Relaxed structures from a DFT study of gaseous Pb(OH)4; name: tetrahydroxolead

They can include metastable forms and fragments. An ion may have rearranged or come apart. Learned potentials proposed many of the starting structures.

The neutral form of Pb(OH)4 (4 H, 4 O and 1 Pb atoms, singlet), relaxed in ωB97X-D3(BJ):
9
pbc="F F F"
Pb 0 0.001 0
O -1.264 0.288 1.573
H -1.396 -0.553 2.027
O -0.849 -0.048 -1.852
H -0.655 0.78 -2.307
O 1.269 1.596 -0.001
H 1.179 2.068 0.835
O 0.841 -1.834 0.285
H 0.874 -2.298 -0.559

The cation of Pb(OH)4 (4 H, 4 O and 1 Pb atoms, charge +1, doublet), relaxed in ωB97X-D3(BJ):
9
pbc="F F F"
Pb -0.302 0.355 0.056
O -1.135 0.004 1.827
H -2.023 -0.376 1.741
O -1.253 0.005 -1.658
H -0.875 0.516 -2.39
O 1.404 1.389 -0.001
H 1.633 1.768 0.861
O 0.802 -1.798 -0.087
H 1.748 -1.862 -0.349

The anion of Pb(OH)4 (4 H, 4 O and 1 Pb atoms, charge -1, doublet), relaxed in ωB97X-D3(BJ):
9
pbc="F F F"
Pb 0.082 -0.274 -0.592
O 1.954 0.824 -1.068
H 1.621 1.73 -1.03
O 0.721 -1.012 1.311
H 1.54 -0.549 1.512
O -0.889 1.569 -0.112
H -1.777 1.334 0.177
O -1.737 -1.545 -0.486
H -1.516 -2.077 0.289
